Relaxed structures: amorphous SiO2/HfO2 with an oxide layer of 75% Ti and 25% Ba

Each slab has the added oxide between SiO2 below and HfO2 above. Learned potentials melted, quenched and relaxed it. DFT then relaxed only its middle, for up to 12 steps.

A slab (Ba2Hf24O110Si24Ti6), relaxed in r2SCAN:
166
Lattice="10.5 0 0 0 10.5 0 0 0 29" pbc="T T F"
O 6.931 1.698 5.146
O 6.355 4.455 5.376
O 7.755 9.486 5.37
O 8.863 3.273 5.495
O 6.727 7.056 5.645
O 9.401 7.14 5.733
Si 7.271 3.165 5.79
Si 6.895 0.259 5.948
O 5.298 10.439 5.95
O 0.881 2.665 5.983
Si 8.002 7.991 6.032
O 4.234 6.1 6.06
Si 5.842 5.8 6.191
O 1.516 6.285 6.199
O 3.029 1.208 6.568
Si 10.006 3.238 6.632
O 3.01 3.944 6.59
Si 10.464 6.344 6.739
Si 2.876 5.554 6.784
Si 2.219 2.569 6.902
O 10.113 4.796 7.078
Si 4.367 0.51 7.153
O 7.133 3.147 7.403
O 7.339 0.576 7.506
O 8.03 8.326 7.616
O 6.109 5.636 7.778
O 9.803 2.257 7.951
O 5.075 1.674 8.056
O 4.183 9.731 8.115
O 10.271 7.116 8.163
Si 6.678 1.872 8.273
O 2.779 5.827 8.383
O 1.797 2.549 8.482
Si 8.895 7.682 8.821
O 5.467 7.776 9.076
Si 0.346 2.42 9.222
Si 6.202 6.362 9.18
Si 4.938 9.229 9.419
O 7.782 6.59 9.491
O 7.087 2.33 9.75
O 6.149 10.196 9.808
Si 3.431 5.58 9.9
O 5.093 5.477 10.047
O 0.407 1.057 10.092
O 9.429 8.407 10.134
O 10.39 3.583 10.319
O 8.49 0.231 10.426
O 2.821 4.224 10.572
O 1.444 8.704 10.551
O 4.006 9.216 10.71
O 4.727 2.498 10.814
O 3.025 6.741 10.978
Si 6.288 2.421 11.14
Si 7.104 10.312 11.1
Si 9.807 0.671 11.208
Si 2.814 8.338 11.302
Si 0.033 8.452 11.316
Si 3.531 3.19 11.63
Si 10.069 3.453 11.946
O 6.701 3.796 11.889
O 7.257 8.923 11.881
O 6.591 1.073 12.001
O 9.428 1.96 12.103
O 10.268 9.906 12.111
O 2.736 1.978 12.305
O 0.096 7.352 12.451
O 5.819 6.804 12.572
O 9.057 4.512 12.691
O 4.15 4.237 12.794
O 0.869 3.539 12.87
Ti 5.82 5.01 12.867
O 2.789 8.654 12.883
Si 6.557 8.162 13.134
Ba 1.911 5.78 13.675
O 5.489 9.254 13.675
Ti 1.749 2.019 13.908
O 7.647 7.768 14.246
Si 8.559 4.55 14.253
Ti 3.735 9.571 14.293
O 6.918 4.984 14.368
O 0.138 1.134 14.468
Ba 10.11 8.694 14.629
O 2.831 0.609 14.733
O 8.055 10.478 14.805
O 8.649 3.085 14.963
O 2.308 3.285 14.954
O 9.168 5.736 15.139
Ti 9.123 1.367 15.402
O 3.08 8.319 15.37
O 3.557 5.608 15.747
Ti 6.666 9.764 15.887
O 4.934 10.407 15.9
O 5.854 8.025 15.967
Hf 7.418 6.594 16.104
Hf 3.231 3.857 16.707
Hf 4.084 7.253 16.714
O 4.813 2.587 16.78
O 8.237 8.326 16.866
Ti 3.52 0.738 17.048
O 9.897 1.108 17.072
O 7.302 0.614 17.186
O 5.818 5.811 17.152
O 1.327 4.434 17.392
O 2.243 2.05 17.478
O 2.483 9.914 17.63
O 8.624 5.965 17.804
O 2.155 7.235 17.847
Hf 6.34 2.252 18.08
Hf 0.292 2.713 18.084
O 8.551 2.953 18.13
O 4.804 0.71 18.501
O 5.051 7.834 18.481
O 3.626 4.556 18.581
Hf 8.74 7.823 18.823
Hf 8.781 0.457 18.94
O 10.138 9.36 18.863
O 6.453 4.025 19.146
Hf 1.717 5.542 19.085
Hf 1.732 8.754 19.133
Hf 5.251 5.765 19.166
Hf 8.46 4.645 19.289
O 7.444 9.285 19.31
O 10.487 4.238 19.454
Hf 5.284 9.529 19.544
O 7.079 1.372 19.749
O 10.417 1.514 19.656
O 0.184 6.982 19.653
O 7.195 6.558 19.755
O 3.411 6.559 19.872
O 3.405 9.3 19.988
O 1.772 0.176 21.345
O 5.274 0.176 21.344
O 8.77 0.17 21.342
O 1.766 5.425 21.343
O 5.272 5.427 21.34
O 8.775 5.42 21.341
O 1.772 2.701 21.533
O 5.272 2.702 21.531
O 8.772 2.696 21.537
O 8.773 7.947 21.534
O 1.772 7.951 21.534
O 5.271 7.953 21.532
Hf 0.022 1.582 21.826
Hf 3.522 1.585 21.826
Hf 7.021 1.583 21.827
Hf 0.021 6.831 21.827
Hf 3.52 6.837 21.823
Hf 7.021 6.834 21.822
Hf 1.771 4.169 22.925
Hf 5.272 4.17 22.922
Hf 8.772 4.168 22.925
Hf 1.772 9.418 22.926
Hf 5.273 9.419 22.925
Hf 8.772 9.416 22.925
O 0.02 0.208 23.297
O 3.522 0.21 23.297
O 7.022 0.21 23.301
O 0.019 5.458 23.302
O 3.52 5.46 23.293
O 7.021 5.461 23.293
O 7.021 8.268 23.348
O 0.023 3.017 23.352
O 3.522 3.02 23.351
O 7.019 3.02 23.352
O 0.022 8.267 23.353
O 3.523 8.268 23.353

A slab (Ba2Hf24O110Si24Ti6), relaxed in r2SCAN:
166
Lattice="10.5 0 0 0 10.5 0 0 0 29" pbc="T T F"
O 0.493 5.216 5.078
O 2.573 7.153 5.266
O 10.473 7.84 5.521
O 10.097 2.412 5.681
Si 1.056 6.641 5.703
O 5.292 7.533 5.785
O 3.752 9.564 5.818
O 7.954 8.522 5.931
Si 0.107 3.94 6.07
O 7.368 5.939 6.145
Si 3.743 7.962 6.118
O 5.491 1.182 6.284
Si 6.806 7.455 6.401
O 10.063 10.273 6.408
Si 9.496 8.738 6.473
O 2.925 1.389 6.557
Si 4.159 0.345 6.71
O 8.011 1.134 6.818
Si 9.605 1.288 6.789
O 1.523 3.655 6.774
O 6.892 3.44 6.938
O 9.396 4.462 7.007
Si 6.64 1.864 7.215
Si 7.82 4.749 7.171
O 1.114 6.364 7.295
Si 2.595 2.684 7.447
O 3.295 7.754 7.682
O 3.906 3.559 7.766
O 6.683 7.696 8.013
O 9.544 8.254 8.034
O 5.128 5.672 8.234
O 4.412 10.347 8.246
O 10.08 1.79 8.283
Si 2.109 6.927 8.427
O 7.615 5.301 8.689
O 6.284 1.548 8.781
O 2.072 2.208 8.883
Si 4.027 4.717 8.887
Si 6.416 6.373 8.897
O 2.669 5.58 9.147
O 1.595 10.277 9.088
Si 0.859 1.219 9.192
Si 5.132 0.671 9.471
O 1.657 7.842 9.666
Si 9.393 7.984 9.707
O 10.048 6.598 10.095
O 4.423 4.124 10.33
Si 2.137 9.264 10.269
O 4.06 1.402 10.416
O 5.945 6.438 10.45
O 7.89 7.887 10.397
O 9.745 9.45 10.419
O 5.944 10.139 10.421
Ba 9.927 4.193 10.597
O 3.681 8.915 10.607
O 0.243 1.375 10.674
O 7.406 4.139 11.239
Si 6.941 7.206 11.506
Si 4.973 9.431 11.486
Si 10.448 10.454 11.473
Ti 3.652 2.829 11.601
O 2.143 3.643 11.569
O 1.413 9.739 11.652
Ba 3.335 6.07 11.933
O 5.825 8.206 12.162
O 7.527 6.357 12.749
O 9.693 0.459 12.785
O 4.505 10.213 12.766
Ti 7.229 4.364 12.873
O 8.698 3.037 13.219
O 5.39 4.163 13.24
O 3.494 2.051 13.274
O 3.226 7.934 13.435
Si 9.022 1.566 13.802
Ti 4.356 8.955 14.149
O 7.713 0.874 14.469
Si 3.596 1.579 14.806
O 5.997 8.323 15.015
O 4.674 0.381 15.121
O 9.947 1.654 15.185
O 6.928 5.296 15.159
O 3.659 5.848 15.223
Hf 4.999 4.483 15.303
Ti 7.373 7.174 15.297
O 8.994 8.088 15.339
O 2.167 1 15.38
O 4.076 2.82 15.698
O 1.006 7.122 15.677
O 3.542 8.751 15.952
O 9.308 5.683 16.115
Si 9.995 7.135 16.237
Hf 8.121 1.096 16.389
Ti 0.858 1.455 16.535
Hf 2.716 6.982 16.538
O 7.575 2.911 16.653
Hf 5.073 9.841 16.791
O 1.193 3.043 17.148
O 7.274 6.991 17.119
Hf 7.779 4.823 17.175
O 7.07 10.021 17.23
O 5.471 4.674 17.295
O 9.775 0.748 17.489
O 10.125 7.664 17.795
O 2.563 5.551 18.009
O 5.16 8.141 17.961
O 4.499 0.691 18.051
O 1.6 0.465 18.344
O 9.649 4.358 18.365
O 2.471 8.191 18.427
Hf 7.231 8.438 18.689
Hf 1.322 4.212 18.772
O 7.123 4.437 19.148
Si 1.947 9.574 19.082
Hf 5.035 4.319 19.188
O 3.12 3.198 19.308
Hf 9.843 0.666 19.51
O 8.75 9.45 19.472
O 8.32 1.869 19.602
O 8.273 6.89 19.584
Ti 9.913 7.511 19.637
Hf 3.893 1.356 19.735
Hf 4.257 7.954 19.696
Hf 8.782 3.711 19.958
O 5.136 6.132 20.014
O 5.498 2.487 20.1
O 0.371 2.599 20.085
O 0.521 6.011 20.08
O 5.891 9.131 20.106
O 0.646 9.336 20.06
O 3.212 9.829 20.085
O 4.51 0.753 21.76
O 9.76 0.75 21.756
O 4.51 4.257 21.762
O 9.761 4.252 21.752
O 4.509 7.753 21.762
O 9.758 7.751 21.753
O 7.039 0.749 21.946
O 7.04 4.25 21.947
O 1.79 0.75 21.959
O 1.791 4.248 21.956
O 7.036 7.747 21.954
O 1.79 7.751 21.957
Hf 0.677 2.499 22.241
Hf 5.925 2.499 22.237
Hf 0.677 5.999 22.238
Hf 5.922 5.997 22.245
Hf 0.676 9.499 22.241
Hf 5.925 9.499 22.239
Hf 3.264 0.749 23.347
Hf 8.51 0.747 23.338
Hf 3.262 4.249 23.348
Hf 8.513 4.247 23.337
Hf 3.262 7.75 23.349
Hf 8.513 7.746 23.338
O 4.56 2.503 23.714
O 9.808 2.502 23.712
O 4.559 6 23.724
O 9.808 5.997 23.709
O 4.561 9.502 23.718
O 9.809 9.496 23.712
O 2.117 2.5 23.773
O 7.366 2.497 23.761
O 2.116 6 23.768
O 7.367 5.995 23.767
O 2.118 9.5 23.772
O 7.368 9.5 23.761

A slab (Ba2Hf24O110Si24Ti6), relaxed in r2SCAN:
166
Lattice="10.5 0 0 0 10.5 0 0 0 29" pbc="T T F"
O 1.396 0.926 5.166
O 4.021 1.155 5.207
O 2.792 8.955 5.213
O 6.609 2.054 5.361
O 0.823 3.657 5.471
Si 2.76 0.124 5.626
O 9.337 1.757 5.613
O 4.731 3.863 5.736
O 4.261 6.503 5.663
Si 0.438 2.083 5.856
Si 5.057 2.26 5.894
Si 2.963 7.455 6.043
O 1.676 6.366 6.06
O 9.622 5.495 6.272
Si 7.914 2.068 6.366
Si 0.707 5.04 6.41
Si 5.08 5.308 6.461
O 6.716 5.609 6.474
Si 8.201 5.135 7.043
O 8.079 3.522 7.07
O 2.84 0.066 7.245
O 0.707 1.94 7.438
O 5.08 1.998 7.507
O 3.342 8.028 7.52
O 7.493 1.018 7.557
O 5.368 9.921 7.82
O 1.086 4.467 7.922
O 4.499 5.243 7.99
Si 3.788 9.513 8.013
Si 6.01 0.874 8.236
O 8.447 5.785 8.5
Si 0.792 3.009 8.641
O 0.354 7.392 8.758
Si 9.465 6.714 9.373
Si 4.042 5.369 9.504
O 3.505 9.301 9.566
O 1.961 2.815 9.7
O 9.985 2.986 9.664
O 2.531 5.878 9.659
O 6.277 1.002 9.814
O 8.507 7.9 10.001
Si 1.253 6.798 10.076
O 3.867 1.248 10.208
O 4.26 3.906 10.176
O 5.118 6.305 10.259
O 10.367 5.906 10.492
Si 3.285 2.698 10.568
Si 3.303 10.328 10.752
O 1.742 0.11 10.974
O 8.077 2.072 11.249
Si 9.534 2.767 11.224
O 1.657 7.739 11.271
Si 6.706 1.253 11.35
Ti 8.348 8.85 11.51
O 9.748 9.97 11.542
Si 5.742 6.242 11.726
O 6.968 5.197 11.891
O 6.315 7.765 11.942
Si 0.564 0.288 12.032
O 0.098 1.841 12.044
O 4.179 9.834 12.007
O 7 10.258 11.993
O 3.104 2.739 12.194
O 9.32 4.081 12.176
O 5.624 2.019 12.306
O 9.147 7.729 12.712
O 4.609 5.9 12.821
Si 8.002 4.578 12.979
Ti 5.533 9.094 13.007
Si 4.328 2.435 13.241
O 1.2 10.239 13.451
Ba 1.343 7.469 13.62
O 7.396 3.398 13.885
O 8.337 5.76 14.085
Si 8.401 7.389 14.117
O 3.955 1.141 14.165
O 4.486 3.741 14.217
O 4.46 8.43 14.196
O 7.176 8.489 14.188
Si 4.442 5.388 14.38
Ti 2.494 0.177 14.758
O 3.11 6.121 14.992
O 7.134 0.714 15.166
O 5.535 6.042 15.398
O 9.192 7.844 15.434
Ti 7.473 2.453 15.451
O 1.538 1.469 15.553
O 9.278 2.638 15.84
O 2.661 9.305 15.918
Hf 7.787 9.457 15.959
Hf 4.319 7.63 16.142
O 9.531 0.005 16.48
O 5.832 9.015 16.466
Ti 0.105 1.617 16.589
O 6.708 3.411 16.781
Ba 9.37 5.025 16.96
O 0.82 3.134 17.75
O 4.29 6.161 17.786
O 7.909 8.587 17.878
O 1.052 5.827 18.01
O 7.312 5.888 18.024
O 3.955 8.573 18.05
O 4.058 0.61 18.123
O 7.425 0.552 18.088
O 3.794 3.605 18.116
Hf 5.719 4.676 18.095
O 0.624 8.62 18.129
O 0.634 0.671 18.222
Hf 5.723 9.835 18.392
Ti 2.167 4.394 18.537
Hf 2.328 9.742 18.488
Hf 9.469 9.749 18.523
O 9.13 2.985 19.259
O 5.896 3.075 19.434
Hf 7.515 1.88 19.61
Hf 4.019 2.015 19.571
Hf 0.398 2.105 19.646
Hf 0.605 7.085 19.582
Hf 4.114 7.135 19.604
Hf 7.682 7.106 19.56
O 5.898 8.305 19.682
O 2.155 3.131 19.942
O 2.357 8.297 19.913
O 9.364 8.316 19.922
O 2.449 5.717 20.027
O 5.711 5.736 20.023
O 9.374 5.852 19.989
O 2.373 0.559 20.06
O 5.742 0.593 20.091
O 9.319 0.576 20.084
O 0.566 1.693 21.706
O 4.076 1.693 21.708
O 7.565 1.694 21.709
O 0.57 6.945 21.706
O 4.074 6.942 21.707
O 7.568 6.944 21.707
O 0.57 4.413 21.895
O 4.072 4.412 21.897
O 7.574 4.414 21.899
O 0.566 9.665 21.91
O 4.069 9.664 21.907
O 7.564 9.663 21.908
Hf 2.317 0.275 22.191
Hf 5.817 0.28 22.196
Hf 9.314 0.277 22.193
Hf 2.322 5.527 22.184
Hf 5.822 5.53 22.184
Hf 9.321 5.528 22.186
Hf 0.568 2.941 23.29
Hf 4.07 2.941 23.291
Hf 7.57 2.942 23.293
Hf 0.567 8.187 23.296
Hf 4.068 8.188 23.296
Hf 7.564 8.188 23.297
O 2.318 1.642 23.663
O 5.818 1.645 23.672
O 9.315 1.642 23.665
O 2.319 4.083 23.709
O 5.821 4.088 23.71
O 9.322 4.086 23.715
O 2.317 6.888 23.662
O 5.819 6.89 23.666
O 9.318 6.89 23.664
O 2.318 9.331 23.718
O 5.815 9.335 23.725
O 9.314 9.332 23.72

A slab (Ba2Hf24O110Si24Ti6), relaxed in r2SCAN:
166
Lattice="10.5 0 0 0 10.5 0 0 0 29" pbc="T T F"
O 1.267 0.123 5.213
O 0.49 7.967 5.317
O 6.557 0.323 5.407
O 2.345 2.781 5.385
O 3.813 0.568 5.524
O 9.202 10.196 5.453
O 9.549 5.747 5.705
Si 2.338 1.19 5.842
O 5.148 8.707 5.814
Si 0.176 9.542 5.785
O 1.743 5.409 5.87
O 7.135 4.186 6.031
O 4.388 4.452 6.098
Si 0.481 6.482 6.103
O 7.004 6.656 6.126
Si 5.132 10.328 6.07
Si 2.765 4.144 6.24
Si 7.849 10.387 6.338
Si 8.097 5.47 6.406
Si 6.256 7.944 6.745
Si 5.749 4.013 6.921
O 7.51 8.94 7.009
O 1.971 1.234 7.426
O 0.181 9.492 7.399
O 5.652 2.505 7.475
O 7.8 0.941 7.599
O 5.297 0.058 7.696
O 0.517 6.892 7.677
O 2.685 3.723 7.81
O 8.501 5.274 7.981
O 5.387 7.601 8.075
Si 6.307 1.23 8.247
O 5.978 4.854 8.312
Si 0.326 8.301 8.467
Si 2.272 2.344 8.555
Si 7.295 5.388 9.09
O 3.12 6.938 9.242
O 0.922 2.589 9.42
O 7.391 6.939 9.444
Si 4.547 7.546 9.456
O 9.535 8.222 9.474
O 1.428 8.89 9.526
O 3.477 1.992 9.636
O 6.399 0.941 9.791
O 4.756 9.103 10.003
Ba 1.673 5.346 10.318
O 7.426 4.476 10.384
Si 8.231 7.901 10.416
O 8.995 2.48 10.489
Si 5.926 10.052 10.549
O 0.031 0.355 10.659
Si 0.015 1.978 10.677
O 5.257 6.653 10.655
O 7.294 9.219 10.801
Si 1.249 9.788 10.872
Si 3.655 1.317 11.139
O 2.507 0.237 11.207
Si 8.078 3.452 11.427
O 5.027 0.461 11.642
O 8.587 7.101 11.753
O 0.593 2.67 11.993
O 3.633 5.22 12.144
O 6.977 2.518 12.164
Si 4.962 6.216 12.165
O 1.118 8.865 12.161
O 3.861 2.461 12.271
O 0.672 6.276 12.448
O 8.951 4.225 12.549
O 6.175 5.47 12.919
Ti 5.601 1.917 13.134
O 4.645 7.555 13.072
Si 0.976 7.657 13.235
Ti 9.243 6.219 13.285
Ti 3.533 4.083 13.654
Hf 10.397 3.14 13.862
O 10.025 7.858 13.953
O 5.998 0.493 14.166
O 1.968 3.534 14.207
O 5.236 3.316 14.278
O 2.198 7.675 14.302
O 0.657 1.377 14.493
O 10.193 5.059 14.547
O 4.049 5.498 14.746
O 8.022 6.265 14.75
Ti 3.974 7.476 14.739
O 8.731 2.132 14.849
O 3.559 1.033 14.884
Hf 6.224 5.208 14.929
Si 4.857 0.176 15.32
O 4.463 9.114 15.372
Ba 9.581 9.915 15.572
Ti 2.008 1.692 15.668
O 5.639 6.809 16.048
O 7.437 4.039 16.099
Si 8.477 2.779 16.312
Hf 9.316 5.587 16.363
O 9.918 3.574 16.6
O 10.477 7.136 16.567
O 5.48 0.71 16.686
O 2.297 3.086 16.805
O 1.191 0.621 16.889
O 8.134 1.841 17.612
O 7.893 6.113 17.808
O 2.191 5.794 18.038
Hf 6.158 7.194 17.985
O 7.391 9.033 17.967
O 10.082 9.281 18.073
Hf 1.149 3.819 18.192
O 2.047 9.077 18.215
Hf 0.855 7.423 18.307
O 10.203 5.267 18.443
Hf 5.934 10.495 18.441
O 4.891 8.691 18.525
Ti 0.732 0.205 18.659
O 0.13 2.204 18.824
O 5.053 5.805 18.804
O 4.442 0.472 19.542
Hf 8.773 1.995 19.61
Hf 8.672 9.075 19.561
Hf 3.326 5.623 19.664
Hf 8.665 5.763 19.678
Hf 3.345 9.354 19.717
O 9.898 7.432 19.759
O 7.3 0.441 19.927
O 2.2 3.966 19.93
O 9.743 0.248 19.96
O 8.036 3.862 20.002
O 7.307 7.349 20.012
O 1.902 0.274 20.055
O 2.411 7.373 20.082
O 0.362 2.13 21.672
O 5.608 2.135 21.677
O 0.354 5.633 21.675
O 5.606 5.629 21.662
O 0.355 9.124 21.677
O 5.609 9.125 21.67
O 2.886 2.128 21.87
O 8.135 2.132 21.865
O 2.88 5.629 21.864
O 8.133 5.632 21.874
O 2.883 9.127 21.865
O 8.134 9.133 21.878
Hf 1.771 0.378 22.156
Hf 7.022 0.382 22.161
Hf 1.77 3.878 22.155
Hf 7.019 3.882 22.155
Hf 1.765 7.379 22.159
Hf 7.021 7.381 22.155
Hf 4.356 5.628 23.247
Hf 4.354 2.129 23.26
Hf 9.606 2.131 23.254
Hf 9.604 5.63 23.263
Hf 4.354 9.126 23.253
Hf 9.606 9.13 23.264
O 0.399 0.381 23.627
O 5.648 0.378 23.628
O 0.399 3.882 23.627
O 5.648 3.885 23.628
O 0.398 7.381 23.637
O 5.647 7.375 23.623
O 3.208 0.377 23.683
O 8.459 0.387 23.689
O 3.208 3.88 23.681
O 8.457 3.879 23.684
O 3.207 7.379 23.68
O 8.456 7.382 23.689

A slab (Ba2Hf24O110Si24Ti6), relaxed in r2SCAN:
166
Lattice="10.5 0 0 0 10.5 0 0 0 29" pbc="T T F"
O 7.506 3.908 5.063
O 10.264 2.8 5.34
O 5.923 6.235 5.253
Si 8.931 3.667 5.849
Si 6.281 4.722 5.824
O 4.933 3.802 5.896
O 3.517 6.931 5.881
O 5.306 8.948 5.894
O 1.143 0.468 5.97
O 2.437 2.69 5.977
Si 5.055 7.336 6.118
O 4.754 1.205 6.188
O 9.44 5.187 6.159
Si 0.943 2.064 6.255
O 1.452 8.335 6.376
Si 3.985 2.627 6.525
O 1.377 5.684 6.701
Si 2.263 7.018 6.885
Si 4.836 10.209 6.853
Si 1.723 9.815 6.955
O 8.547 2.899 7.232
O 6.855 5.044 7.313
O 3.308 9.922 7.28
Si 10.419 5.594 7.38
O 5.298 7.05 7.705
O 0.447 2.175 7.825
O 3.798 2.827 8.129
O 10.167 6.987 8.156
O 5.816 10.239 8.159
Si 6.586 6.3 8.297
Si 9.658 3 8.41
O 7.691 7.498 8.363
O 1.031 9.946 8.377
O 2.628 7.058 8.465
O 10.247 4.505 8.562
Si 9.065 7.503 9.173
Si 4.015 3.404 9.594
O 3.897 4.99 9.555
O 8.764 2.776 9.722
O 6.609 5.605 9.793
O 9.53 8.896 9.767
Si 0.28 9.908 9.77
Si 3.132 6.418 9.861
O 10 0.728 10.307
O 5.454 2.946 10.29
O 4.324 7.384 10.533
O 2.912 2.727 10.624
O 8.89 6.606 10.559
Si 8.764 1.601 10.8
O 1.965 6.228 10.889
O 7.217 1.011 11.013
O 1.316 9.567 10.973
Si 7.497 5.951 11.084
Si 5.966 1.973 11.454
O 6.662 7.105 11.91
Si 5.008 7.224 11.964
Si 3.092 2.113 12.087
O 7.936 4.793 12.123
O 4.604 1.33 12.17
O 9.067 2.311 12.219
O 1.892 1.125 12.515
Ba 0.385 6.747 12.515
Si 1.101 10.151 12.49
O 4.475 5.806 12.582
O 6.562 2.756 12.815
Si 8.117 3.396 12.944
O 4.823 8.539 12.935
O 10.12 9.951 12.999
O 3.421 3.312 13.208
O 0.44 4.486 13.424
O 2.071 9.113 13.395
Si 3.968 4.797 13.719
Ba 7.743 9.144 13.692
Ti 3.671 9.326 14.145
O 8.715 3.518 14.436
O 3.582 0.636 14.591
Ti 5.045 2.045 14.568
O 5.291 4.331 14.593
Si 10.386 3.755 14.687
O 2.95 5.605 14.683
O 8.913 6.872 14.657
O 6.247 0.936 14.874
O 6.181 7.169 15.061
O 0.726 2.448 15.181
O 3.638 8.42 15.701
Ti 6.084 5.66 15.767
Hf 2.162 1.35 15.977
O 4.07 2.595 16.102
O 10.447 4.719 16.072
Ti 9.317 6.335 16.201
Hf 2.416 6.826 16.164
O 0.575 7.4 16.175
O 0.958 10.289 16.257
O 7.651 5.205 16.635
O 4.939 5.637 17.306
O 8.953 7.843 17.485
O 2.996 0.332 17.621
O 2.107 2.736 17.642
O 2.283 5.383 17.628
Hf 0.311 9.061 17.634
O 9.266 2.826 17.789
Hf 4.016 3.795 17.836
O 5.831 8.026 17.819
O 9.14 10.355 17.797
O 5.892 0.057 17.88
O 6.017 3.183 17.932
O 2.356 8.119 17.89
Hf 0.483 3.966 18.117
Hf 4.162 9.227 18.148
Hf 7.469 9.187 18.249
Ti 7.762 3.919 18.25
O 9.39 5.324 18.33
Hf 5.666 6.499 19.225
Hf 2.311 1.267 19.297
Hf 9.358 1.279 19.252
Hf 5.881 1.474 19.311
O 0.344 7.576 19.328
O 4.047 2.434 19.364
Hf 2.275 6.582 19.369
Ti 9.19 6.757 19.446
O 0.55 2.397 19.532
O 0.687 10.333 19.474
O 7.671 2.441 19.6
O 7.293 5.107 19.648
O 4.067 7.692 19.608
O 4.055 5.122 19.664
O 7.558 7.69 19.654
O 0.91 5.024 19.785
O 4.061 10.384 19.811
O 7.576 10.432 19.819
O 2.328 1.022 21.404
O 5.829 1.026 21.404
O 9.329 1.021 21.405
O 2.327 6.27 21.388
O 5.825 6.274 21.387
O 9.331 6.27 21.391
O 2.328 3.74 21.589
O 5.83 3.745 21.591
O 9.332 3.74 21.587
O 2.328 8.995 21.595
O 5.83 8.998 21.599
O 9.328 8.995 21.595
Hf 0.581 4.857 21.87
Hf 4.078 4.856 21.869
Hf 7.582 4.856 21.868
Hf 0.579 10.109 21.887
Hf 4.079 10.109 21.886
Hf 7.58 10.11 21.889
Hf 2.329 2.272 22.986
Hf 5.83 2.274 22.986
Hf 9.331 2.274 22.986
Hf 2.327 7.516 22.977
Hf 5.828 7.516 22.977
Hf 9.328 7.518 22.979
O 0.582 6.22 23.347
O 4.077 6.219 23.345
O 7.577 6.222 23.341
O 0.582 0.975 23.363
O 4.08 0.975 23.362
O 7.58 0.977 23.363
O 0.579 3.419 23.405
O 4.078 3.417 23.402
O 7.582 3.419 23.401
O 0.577 8.662 23.408
O 4.077 8.661 23.407
O 7.579 8.662 23.41
